Relaxed structures from a DFT study of C at the asymmetric 82° grain boundary (-1 3 -2)/(-1 0 1) in C54 TiSi2

They can include metastable forms and reference structures, such as a clean host or a free molecule. Learned potentials proposed many of the starting structures, and made any amorphous part.

A form of the boundary (C8Si120Ti60), relaxed in r2SCAN:
188
Lattice="8.2465 0 0.0073 0.0123 9.7648 0.002 1.9385 1.8903 31.5012" pbc="T T T"
Si 2.74 6.407 0.542
Si 5.525 6.376 0.489
Ti 8.257 6.394 0.517
Si 0.687 8.847 0.54
Si 3.465 8.823 0.489
Ti 6.198 8.826 0.52
Si 3.453 2.082 1.53
Si 1.396 4.523 1.541
Si 0.685 2.105 1.587
Ti 6.192 2.097 1.565
Ti 4.13 4.538 1.564
Si 6.863 4.555 1.585
Si 7.6 0.2 2.546
Ti 2.072 0.217 2.592
Si 4.804 0.232 2.601
Si 1.417 7.53 2.558
Ti 4.155 7.544 2.589
Si 6.884 7.562 2.618
Si 7.595 3.249 3.581
Ti 2.079 3.271 3.643
Si 5.542 5.683 3.61
Si 4.8 3.27 3.665
Si 2.745 5.73 3.682
Ti 8.278 5.702 3.665
Si 3.461 1.359 4.603
Ti 6.212 1.366 4.624
Si 5.564 8.676 4.616
Si 0.689 1.388 4.658
Si 2.772 8.699 4.683
Ti 8.3 8.683 4.667
Si 0.686 4.449 5.749
Si 3.462 4.445 5.682
Ti 6.192 4.438 5.692
Si 1.445 6.815 5.79
Ti 4.174 6.89 5.815
Si 6.911 6.871 5.779
Si 7.568 2.5 6.578
Si 4.791 2.557 6.64
Ti 2.061 2.547 6.731
Si 1.438 9.817 6.653
Si 6.934 9.825 6.718
Ti 4.197 9.852 6.688
Si 5.661 8.056 7.803
Si 7.483 5.651 7.912
Si 4.721 5.725 8.001
Si 2.853 8.074 7.956
Ti 8.393 8.056 7.981
Ti 1.994 5.597 8.068
Si 5.627 1.258 8.548
Si 3.59 3.545 8.485
Si 8.696 3.627 8.494
Si 2.736 1.017 8.589
Ti 6.135 3.705 8.581
Ti 8.266 1.18 8.671
C 3.532 6.679 9.264
C 8.56 6.37 9.483
C 5.896 8.274 9.656
C 8.453 9.103 10.047
Ti 2.035 2.751 10.405
Ti 1.949 7.51 10.433
Ti 4.167 9.86 10.433
Si 6.762 9.932 10.443
Ti 3.938 5.018 10.527
Si 7.398 7.445 10.527
Si 4.852 2.565 10.555
Si 7.48 2.614 10.607
Si 6.701 4.96 10.634
Si 1.148 5.096 10.68
Si 4.654 7.394 10.716
Si 1.604 10.077 10.746
Si 3.401 1.407 12.606
Ti 6.159 1.454 12.615
Si 2.726 3.845 12.648
Ti 8.177 3.95 12.648
Ti 6.135 6.346 12.626
Si 2.783 8.726 12.627
Ti 8.235 8.827 12.565
Si 8.922 1.524 12.662
Si 5.372 3.889 12.665
Si 3.313 6.286 12.685
Si 8.915 6.377 12.72
Si 5.437 8.792 12.689
Si 1.281 2.739 14.734
Ti 4.062 2.735 14.699
Si 6.855 2.747 14.711
Ti 2.003 5.184 14.71
Si 4.8 5.18 14.726
Si 7.455 5.199 14.73
Si 1.314 7.648 14.731
Ti 4.083 7.633 14.699
Si 6.879 7.645 14.706
Ti 2.05 10.075 14.684
Si 4.828 10.076 14.723
Si 7.505 10.076 14.7
Si 2.72 1.586 16.799
Si 5.397 1.586 16.776
Ti 8.175 1.587 16.816
Si 3.346 4.016 16.793
Ti 6.142 4.028 16.8
Si 8.911 4.013 16.768
Si 2.77 6.463 16.769
Si 5.425 6.482 16.774
Ti 8.222 6.478 16.79
Si 3.37 8.915 16.788
Ti 6.163 8.927 16.8
Si 8.944 8.923 16.765
Si 4.788 2.869 18.81
Si 1.31 5.285 18.78
Si 6.912 5.376 18.814
Si 4.853 7.772 18.834
Si 1.303 10.138 18.837
Ti 1.99 2.835 18.934
Si 7.442 2.935 18.873
Ti 4.09 5.316 18.873
Ti 2.048 7.712 18.851
Si 7.499 7.817 18.851
Ti 4.066 10.208 18.884
Si 6.824 10.255 18.894
Si 8.621 1.585 20.753
Si 5.571 4.267 20.783
Si 9.077 6.565 20.819
Si 3.524 6.702 20.865
Si 2.745 9.048 20.892
Si 5.373 9.096 20.944
Si 2.828 4.217 20.972
Ti 6.287 6.644 20.972
Si 3.463 1.729 21.056
Ti 6.058 1.802 21.066
Ti 8.276 4.151 21.066
Ti 8.19 8.91 21.094
C 1.772 2.558 21.452
C 4.329 3.387 21.843
C 1.665 5.292 22.016
C 6.693 4.982 22.235
Ti 1.959 10.482 22.828
Ti 4.09 7.956 22.918
Si 7.489 10.644 22.91
Si 1.529 8.035 23.005
Si 6.635 8.117 23.014
Si 4.598 10.403 22.951
Ti 8.232 6.064 23.431
Ti 1.832 3.606 23.518
Si 7.372 3.587 23.543
Si 5.504 5.937 23.498
Si 2.742 6.01 23.588
Si 4.564 3.606 23.696
Si 3.291 1.836 24.781
Ti 6.028 1.81 24.811
Si 8.787 1.845 24.847
Ti 8.164 9.115 24.768
Si 5.434 9.105 24.859
Si 2.657 9.162 24.921
Si 3.314 4.79 25.72
Ti 6.051 4.772 25.684
Si 8.78 4.847 25.709
Si 9.539 7.213 25.75
Ti 4.033 7.224 25.807
Si 6.763 7.216 25.817
Ti 1.925 2.979 26.832
Si 7.453 2.962 26.816
Si 9.536 10.273 26.841
Si 4.661 2.986 26.883
Ti 4.013 10.295 26.875
Si 6.764 10.302 26.896
Si 7.48 5.931 27.818
Ti 1.948 5.959 27.834
Si 5.425 8.392 27.834
Si 4.683 5.979 27.889
Si 2.63 8.413 27.918
Ti 8.146 8.391 27.856
Si 3.341 4.099 28.881
Ti 6.07 4.118 28.91
Si 8.808 4.132 28.941
Si 5.421 11.429 28.898
Ti 8.153 11.445 28.907
Si 2.625 11.461 28.953
Si 3.362 7.106 29.914
Ti 6.095 7.123 29.935
Ti 4.033 9.564 29.934
Si 9.54 9.556 29.912
Si 8.829 7.138 29.958
Si 6.772 9.579 29.969
Ti 4.027 2.835 30.979
Si 6.76 2.838 31.01
Si 9.538 2.814 30.96
Ti 1.968 5.267 30.982
Si 4.7 5.286 31.01
Si 7.485 5.254 30.957

A form of the boundary (C8Si120Ti60), relaxed in r2SCAN:
188
Lattice="8.2465 0 0.0039 0.0123 9.7648 -0.0071 1.8092 1.9218 31.6511" pbc="T T T"
Si 2.741 6.406 0.54
Si 5.524 6.376 0.486
Ti 8.258 6.396 0.515
Si 0.686 8.847 0.541
Si 3.465 8.823 0.491
Ti 6.197 8.828 0.519
Si 3.455 2.082 1.533
Si 1.397 4.523 1.536
Si 0.682 2.109 1.588
Ti 6.193 2.098 1.568
Ti 4.131 4.535 1.562
Si 6.864 4.555 1.58
Si 7.598 0.203 2.55
Ti 2.073 0.219 2.59
Si 4.808 0.234 2.609
Si 1.418 7.526 2.552
Ti 4.156 7.545 2.591
Si 6.887 7.56 2.619
Ti 2.076 3.271 3.641
Si 7.577 3.257 3.589
Si 5.544 5.68 3.607
Si 4.793 3.275 3.676
Si 2.748 5.725 3.677
Ti 8.281 5.696 3.662
Si 0.667 1.407 4.635
Si 3.456 1.363 4.62
Ti 6.201 1.369 4.647
Si 5.564 8.68 4.628
Si 2.798 8.677 4.67
Ti 8.302 8.682 4.66
Si 3.458 4.418 5.681
Ti 6.173 4.447 5.702
Si 0.688 4.435 5.753
Si 1.457 6.795 5.771
Ti 4.193 6.863 5.783
Si 6.924 6.861 5.763
Si 1.472 9.84 6.514
Si 7.547 2.527 6.606
Si 4.783 2.562 6.711
Ti 4.201 9.861 6.712
Ti 2.06 2.539 6.796
Si 6.931 9.836 6.756
Si 5.702 8.05 7.845
Ti 8.426 8.017 7.884
Si 7.421 5.679 7.959
Si 4.688 5.767 8.026
Si 2.842 8.128 7.966
Ti 1.985 5.64 8.081
Si 3.576 3.608 8.528
Si 8.678 3.672 8.539
Si 5.658 1.255 8.618
Ti 6.124 3.727 8.628
Si 2.671 0.924 8.666
Ti 8.325 1.194 8.654
C 1.423 9.21 9.106
C 3.484 6.814 9.307
C 8.515 6.486 9.527
C 5.944 8.332 9.707
Ti 2.023 2.748 10.451
Ti 1.865 7.57 10.482
Ti 4.217 9.922 10.548
Si 6.848 9.896 10.536
Si 4.809 2.616 10.594
Si 7.46 2.636 10.632
Ti 3.871 5.099 10.572
Si 6.607 4.956 10.719
Si 1.087 5.121 10.7
Si 7.309 7.409 10.724
Si 4.664 7.448 10.772
Si 1.304 10.061 10.818
Si 3.305 1.427 12.655
Ti 6.081 1.455 12.683
Si 2.664 3.867 12.697
Si 5.304 3.889 12.731
Ti 8.117 3.951 12.701
Si 3.253 6.311 12.748
Ti 6.052 6.336 12.72
Si 2.711 8.758 12.685
Ti 8.161 8.818 12.691
Si 8.828 1.525 12.803
Si 8.856 6.37 12.799
Si 5.382 8.793 12.782
Ti 3.996 2.739 14.762
Si 1.231 2.753 14.819
Si 6.781 2.75 14.78
Ti 1.941 5.194 14.772
Si 4.732 5.184 14.799
Si 7.391 5.193 14.802
Si 1.248 7.646 14.807
Ti 4.013 7.636 14.776
Si 6.81 7.641 14.799
Ti 1.973 10.077 14.755
Si 4.75 10.079 14.802
Si 7.418 10.078 14.794
Si 5.333 1.584 16.85
Si 8.835 4.018 16.844
Si 2.692 6.47 16.85
Si 8.852 8.911 16.833
Si 2.665 1.586 16.857
Ti 8.11 1.586 16.897
Si 3.273 4.023 16.853
Ti 6.07 4.028 16.876
Si 5.351 6.479 16.853
Ti 8.142 6.47 16.88
Si 3.302 8.913 16.872
Ti 6.087 8.925 16.89
Si 1.255 10.139 18.848
Si 4.701 2.871 18.87
Si 1.227 5.293 18.853
Ti 4.032 5.328 18.931
Si 6.831 5.353 18.904
Si 4.78 7.774 18.921
Ti 1.922 2.846 18.96
Si 7.372 2.906 18.967
Ti 1.966 7.713 18.951
Si 7.42 7.796 18.954
Ti 4.002 10.208 18.969
Si 6.778 10.237 18.996
Si 8.779 1.603 20.833
Si 5.419 4.216 20.88
Si 2.774 4.255 20.928
Si 3.476 6.707 20.932
Si 8.996 6.543 20.952
Si 2.623 9.028 21.019
Ti 5.866 1.742 21.104
Si 3.235 1.768 21.116
Ti 6.212 6.565 21.08
Si 5.274 9.048 21.058
Ti 8.218 4.093 21.17
Ti 8.06 8.916 21.2
C 4.14 3.331 21.944
C 1.568 5.177 22.124
C 6.599 4.849 22.344
C 8.66 2.454 22.546
Ti 3.96 7.937 23.023
Si 4.426 10.408 23.034
Ti 1.758 10.47 22.997
Si 7.412 10.74 22.986
Si 1.405 7.992 23.113
Si 6.507 8.056 23.124
Si 5.395 5.897 23.626
Ti 8.098 6.024 23.571
Si 7.241 3.535 23.686
Si 2.662 5.985 23.693
Ti 1.657 3.647 23.768
Si 4.382 3.614 23.807
Si 3.152 1.828 24.896
Ti 5.882 1.803 24.939
Si 5.3 9.102 24.94
Ti 8.023 9.124 24.855
Si 2.536 9.137 25.045
Si 8.611 1.824 25.138
Si 3.16 4.803 25.889
Ti 5.89 4.801 25.869
Si 8.627 4.869 25.88
Ti 3.911 7.217 25.949
Si 9.395 7.228 25.899
Si 6.625 7.246 25.971
Ti 1.781 2.981 26.991
Si 4.519 2.983 27.024
Si 7.285 2.986 26.982
Ti 3.882 10.295 27.004
Si 6.627 10.301 27.032
Si 9.416 10.257 27.016
Si 7.336 5.939 27.975
Ti 1.802 5.968 27.989
Si 4.539 5.983 28.045
Si 5.291 8.388 27.976
Ti 8.007 8.393 28.011
Si 2.506 8.406 28.063
Si 3.196 4.104 29.032
Si 5.275 11.429 29.042
Ti 5.928 4.118 29.061
Si 8.665 4.138 29.1
Ti 8.01 11.445 29.062
Si 2.485 11.461 29.102
Si 3.219 7.109 30.071
Ti 5.952 7.128 30.09
Si 8.686 7.141 30.116
Ti 3.89 9.566 30.084
Si 6.629 9.581 30.119
Si 9.401 9.554 30.063
Ti 3.886 2.836 31.133
Si 9.397 2.817 31.11
Ti 1.825 5.268 31.137
Si 7.342 5.257 31.111
Si 6.618 2.841 31.161
Si 4.559 5.288 31.165

A form of the boundary (C8Si120Ti60), relaxed in r2SCAN:
188
Lattice="8.2465 0 -0.0008 0.0123 9.7648 0.0081 2.1378 1.5188 31.8342" pbc="T T T"
Si 2.742 6.406 0.53
Si 5.529 6.37 0.476
Ti 8.262 6.392 0.515
Si 0.687 8.848 0.539
Si 3.463 8.815 0.472
Ti 6.198 8.825 0.521
Si 3.446 2.089 1.531
Si 1.405 4.519 1.536
Si 0.682 2.108 1.591
Ti 6.191 2.103 1.582
Ti 4.135 4.539 1.569
Si 6.872 4.553 1.589
Si 1.428 7.526 2.542
Ti 2.067 0.221 2.6
Si 4.788 0.24 2.582
Si 7.598 0.203 2.555
Ti 4.157 7.543 2.563
Si 6.897 7.551 2.595
Si 7.591 3.262 3.612
Si 5.536 5.656 3.598
Ti 2.075 3.273 3.65
Si 4.798 3.279 3.678
Si 2.764 5.724 3.677
Ti 8.298 5.697 3.686
Si 3.453 1.381 4.593
Ti 6.203 1.394 4.621
Si 5.512 8.732 4.592
Si 0.683 1.412 4.694
Si 2.761 8.683 4.69
Ti 8.32 8.707 4.679
Si 6.803 6.922 5.425
Si 3.462 4.404 5.73
Si 1.562 6.707 5.653
Ti 6.197 4.445 5.794
Ti 4.219 6.848 5.8
Si 0.621 4.454 5.862
Si 1.553 9.816 6.607
Ti 4.146 9.825 6.645
Si 4.798 2.533 6.74
Si 7.578 2.473 6.659
Si 6.777 9.858 6.66
Ti 2.058 2.546 6.788
C 6.126 6.518 7.091
C 8.276 8.94 7.293
Ti 2.1 5.527 7.977
Si 4.815 5.489 8.025
Si 7.527 5.502 7.961
Si 3.272 7.938 8.095
Si 8.787 7.593 8.517
Ti 5.959 8.226 8.546
Si 5.63 1.081 8.725
Ti 8.245 1.075 8.673
Si 3.547 3.41 8.686
Ti 6.199 3.483 8.745
C 4.165 9.621 8.72
Si 2.632 0.959 8.754
Si 8.837 3.547 8.76
C 4.123 6.745 9.311
Ti 4.135 4.946 10.617
Ti 2.2 7.327 10.567
Si 7.648 7.3 10.646
Ti 2.086 2.462 10.706
Si 1.411 4.94 10.692
Si 6.897 4.899 10.685
Si 1.328 9.734 10.699
Si 6.991 9.718 10.723
Si 7.524 2.436 10.765
Si 4.888 2.464 10.764
Ti 4.159 9.81 10.76
Si 4.991 7.406 10.882
Si 3.399 1.295 12.833
Ti 6.226 1.286 12.81
Si 9.026 1.291 12.789
Si 2.834 3.738 12.778
Si 5.507 3.748 12.824
Ti 8.301 3.766 12.777
Si 3.455 6.173 12.788
Ti 6.244 6.189 12.768
Si 9.026 6.203 12.779
Si 2.802 8.583 12.778
Ti 8.263 8.613 12.786
Si 5.528 8.643 12.915
Si 1.373 2.578 14.879
Ti 4.162 2.588 14.87
Si 6.953 2.576 14.874
Ti 2.109 5.02 14.856
Si 4.889 5.021 14.877
Si 7.575 5.012 14.877
Si 1.374 7.455 14.877
Ti 4.154 7.455 14.873
Si 6.954 7.452 14.885
Ti 2.096 9.894 14.87
Si 4.862 9.906 14.911
Si 7.571 9.894 14.886
Si 2.823 1.415 16.947
Si 5.532 1.404 16.923
Si 3.44 3.858 16.948
Ti 8.297 1.416 16.963
Ti 6.24 3.855 16.96
Si 9.019 3.855 16.956
Si 2.819 6.298 16.956
Si 5.505 6.289 16.956
Ti 8.285 6.29 16.977
Si 3.44 8.734 16.959
Ti 6.231 8.722 16.963
Si 9.021 8.732 16.954
Si 4.865 2.667 18.918
Ti 2.131 2.697 19.047
Si 6.938 5.137 19.045
Si 4.886 7.561 19.009
Si 1.368 10.019 19.044
Ti 4.167 10.024 19.023
Si 6.994 10.015 19
Si 7.592 2.727 19.055
Si 1.368 5.107 19.054
Ti 4.15 5.121 19.065
Ti 2.093 7.544 19.056
Si 7.559 7.572 19.055
Si 5.402 3.904 20.951
Ti 6.235 1.5 21.073
Si 3.403 1.592 21.11
Si 9.066 1.575 21.134
Si 3.497 6.411 21.149
Si 8.983 6.37 21.141
Si 5.505 8.845 21.069
Ti 8.307 8.848 21.127
Si 2.869 8.873 21.068
Si 2.746 4.01 21.187
Ti 6.259 6.364 21.216
Ti 8.193 3.983 21.267
C 6.271 4.565 22.522
C 6.229 1.689 23.113
Ti 4.194 7.827 23.088
Si 9.803 7.762 23.073
Si 6.846 7.9 23.148
Si 4.763 10.229 23.108
Si 7.761 10.351 23.079
Ti 2.148 10.235 23.16
Ti 4.434 3.084 23.287
Si 1.606 3.717 23.316
Si 7.121 3.372 23.738
Si 5.579 5.821 23.808
Si 2.867 5.808 23.872
Ti 8.294 5.783 23.856
C 2.117 2.37 24.54
C 4.268 4.792 24.742
Ti 8.335 8.764 25.045
Si 5.596 8.777 25.094
Si 3.617 1.452 25.174
Ti 6.247 1.485 25.188
Si 8.841 1.494 25.226
Si 2.815 8.836 25.174
Ti 6.175 4.462 26.033
Ti 4.196 6.865 26.039
Si 9.773 6.856 25.971
Si 6.932 6.905 26.103
Si 8.831 4.603 26.18
Si 3.591 4.388 26.408
Si 7.633 2.627 27.143
Si 9.711 9.898 27.139
Ti 2.074 2.603 27.154
Si 4.882 2.578 27.241
Ti 4.19 9.916 27.212
Si 6.941 9.929 27.24
Ti 2.095 5.613 28.147
Si 7.63 5.586 28.156
Si 4.858 5.654 28.235
Si 2.803 8.048 28.221
Si 5.596 8.031 28.155
Ti 8.319 8.037 28.183
Si 3.497 3.759 29.238
Ti 8.327 11.089 29.233
Ti 6.237 3.767 29.27
Si 8.965 3.784 29.291
Si 2.796 11.107 29.278
Si 5.605 11.069 29.251
Si 3.522 6.757 30.244
Si 9.712 9.202 30.242
Ti 6.259 6.771 30.264
Si 8.989 6.791 30.297
Ti 4.202 9.207 30.251
Si 6.948 9.221 30.302
Ti 4.196 2.485 31.312
Si 9.706 2.462 31.294
Ti 2.131 4.918 31.318
Si 7.651 4.904 31.303
Si 6.931 2.495 31.361
Si 4.865 4.94 31.357

A form of the boundary (C8Si120Ti60), relaxed in r2SCAN:
188
Lattice="8.2465 0 0.0005 0.0123 9.7648 0.0023 2.1029 1.1336 31.8841" pbc="T T T"
Si 2.747 6.397 0.525
Si 5.53 6.358 0.475
Ti 8.264 6.384 0.504
Si 0.692 8.834 0.529
Si 3.468 8.811 0.468
Ti 6.197 8.818 0.509
Si 3.446 2.091 1.535
Si 0.681 2.115 1.6
Ti 6.186 2.112 1.581
Si 1.404 4.525 1.551
Ti 4.134 4.545 1.595
Si 6.872 4.563 1.608
Si 7.586 0.217 2.52
Si 1.439 7.502 2.532
Ti 2.066 0.211 2.599
Si 4.785 0.23 2.58
Ti 4.161 7.525 2.56
Si 6.891 7.538 2.592
Si 7.592 3.27 3.623
Ti 2.09 3.283 3.656
Si 4.812 3.282 3.695
Si 2.76 5.738 3.728
Si 5.546 5.675 3.652
Ti 8.295 5.705 3.723
Si 3.462 1.365 4.584
Ti 6.209 1.379 4.622
Si 5.534 8.696 4.573
Ti 8.335 8.703 4.565
Si 0.671 1.424 4.659
Si 2.784 8.665 4.686
Si 6.885 7.011 5.59
Si 3.47 4.398 5.757
Ti 6.223 4.455 5.822
Si 1.482 6.792 5.766
Ti 4.245 6.836 5.85
Si 0.643 4.481 5.924
Si 7.602 2.403 6.645
Si 1.378 9.748 6.59
Si 7.016 9.717 6.602
Ti 4.18 9.786 6.616
Ti 2.074 2.481 6.717
Si 4.833 2.494 6.72
C 6.145 6.433 7.182
Si 4.816 5.37 8.067
Si 7.528 5.414 8.125
Ti 2.086 5.483 8.055
Si 3.328 7.845 8.12
Ti 6.065 8.126 8.559
Si 0.957 8.331 8.566
Si 2.667 0.952 8.686
Si 5.652 0.962 8.712
Ti 8.26 0.972 8.707
Si 3.496 3.306 8.694
C 4.163 9.526 8.672
Si 0.66 3.418 8.781
Ti 6.208 3.35 8.768
C 8.37 6.785 9.151
C 4.038 6.572 9.351
Ti 4.123 4.76 10.649
Ti 2.129 7.102 10.597
Si 1.339 9.539 10.734
Si 6.961 9.549 10.732
Ti 4.136 9.636 10.743
Ti 2.098 2.218 10.772
Si 7.555 2.211 10.802
Si 4.893 2.278 10.78
Si 1.493 4.646 10.787
Si 6.807 4.567 10.813
Si 7.487 7.098 10.779
Si 4.963 7.24 10.881
Ti 6.21 1.085 12.835
Si 2.837 3.526 12.82
Ti 8.292 3.548 12.815
Si 3.442 5.978 12.814
Ti 6.225 5.988 12.769
Si 8.999 5.992 12.801
Si 2.794 8.379 12.793
Ti 8.261 8.417 12.814
Si 3.396 1.077 12.86
Si 9.005 1.087 12.851
Si 5.481 3.532 12.871
Si 5.5 8.448 12.933
Si 1.36 2.372 14.918
Ti 4.149 2.385 14.904
Si 6.936 2.372 14.903
Ti 2.091 4.82 14.883
Si 4.87 4.82 14.91
Si 7.555 4.807 14.905
Si 6.945 7.244 14.9
Si 1.358 7.254 14.896
Ti 4.139 7.257 14.892
Ti 2.087 9.687 14.894
Si 4.858 9.705 14.936
Si 7.552 9.69 14.911
Si 5.505 1.201 16.948
Si 2.811 1.216 16.973
Ti 8.277 1.219 16.989
Ti 6.224 3.649 16.992
Si 3.419 3.662 16.984
Si 9.005 3.652 16.987
Si 2.809 6.099 16.979
Si 5.494 6.086 16.974
Ti 8.272 6.086 17.001
Si 3.428 8.534 16.981
Ti 6.214 8.521 16.98
Si 9.003 8.534 16.966
Si 4.864 2.458 18.95
Si 4.883 7.374 19.013
Si 1.358 9.819 19.033
Ti 4.154 9.821 19.049
Si 6.968 9.829 19.024
Ti 2.102 2.489 19.07
Si 7.569 2.527 19.091
Si 1.365 4.914 19.083
Ti 4.138 4.918 19.114
Si 6.922 4.928 19.07
Ti 2.072 7.358 19.069
Si 7.526 7.38 19.063
Si 5.401 3.666 21.002
Ti 6.228 1.27 21.14
Si 9.024 1.367 21.15
Si 2.876 3.808 21.105
Si 3.556 6.339 21.07
Si 8.87 6.26 21.097
Si 5.47 8.628 21.104
Si 2.809 8.695 21.082
Ti 8.266 8.688 21.112
Si 3.403 1.357 21.152
Ti 6.24 6.146 21.235
Ti 8.234 3.804 21.287
C 6.326 4.334 22.533
C 1.993 4.121 22.733
Si 9.704 7.488 23.103
Ti 4.156 7.556 23.116
C 6.2 1.38 23.211
Si 6.867 7.6 23.19
Ti 2.103 9.934 23.176
Si 4.711 9.944 23.172
Si 7.696 9.954 23.198
Si 9.407 2.575 23.318
Ti 4.298 2.78 23.325
Si 7.036 3.061 23.763
Ti 8.277 5.423 23.829
Si 2.836 5.492 23.759
Si 5.547 5.536 23.817
C 4.218 4.473 24.702
Si 5.53 8.412 25.164
Ti 8.289 8.425 25.166
Si 2.761 8.503 25.239
Ti 6.184 1.12 25.268
Si 3.347 1.189 25.282
Si 8.985 1.158 25.294
Ti 6.119 4.07 26.034
Si 9.721 6.425 25.96
Si 8.882 4.114 26.118
Ti 4.141 6.451 26.061
Si 6.893 6.508 26.127
Si 3.478 3.895 26.294
Si 7.58 2.241 27.197
Si 9.693 9.482 27.225
Ti 2.029 2.203 27.319
Si 4.83 2.21 27.311
Ti 4.155 9.527 27.261
Si 6.901 9.541 27.3
Ti 2.068 5.201 28.161
Si 4.817 5.231 28.232
Si 7.603 5.168 28.156
Si 5.551 7.624 28.188
Ti 8.274 7.623 28.228
Si 2.772 7.636 28.26
Si 3.473 3.368 29.292
Ti 6.202 3.381 29.324
Si 5.578 10.676 29.304
Ti 8.297 10.695 29.285
Si 8.924 3.404 29.352
Si 2.777 10.689 29.364
Si 3.492 6.343 30.276
Ti 6.23 6.361 30.288
Si 8.96 6.381 30.333
Ti 4.177 8.794 30.303
Si 6.917 8.815 30.349
Si 9.682 8.791 30.284
Ti 4.167 2.088 31.375
Si 6.895 2.095 31.416
Si 9.672 2.072 31.354
Ti 2.099 4.522 31.38
Si 4.833 4.548 31.408
Si 7.616 4.509 31.358
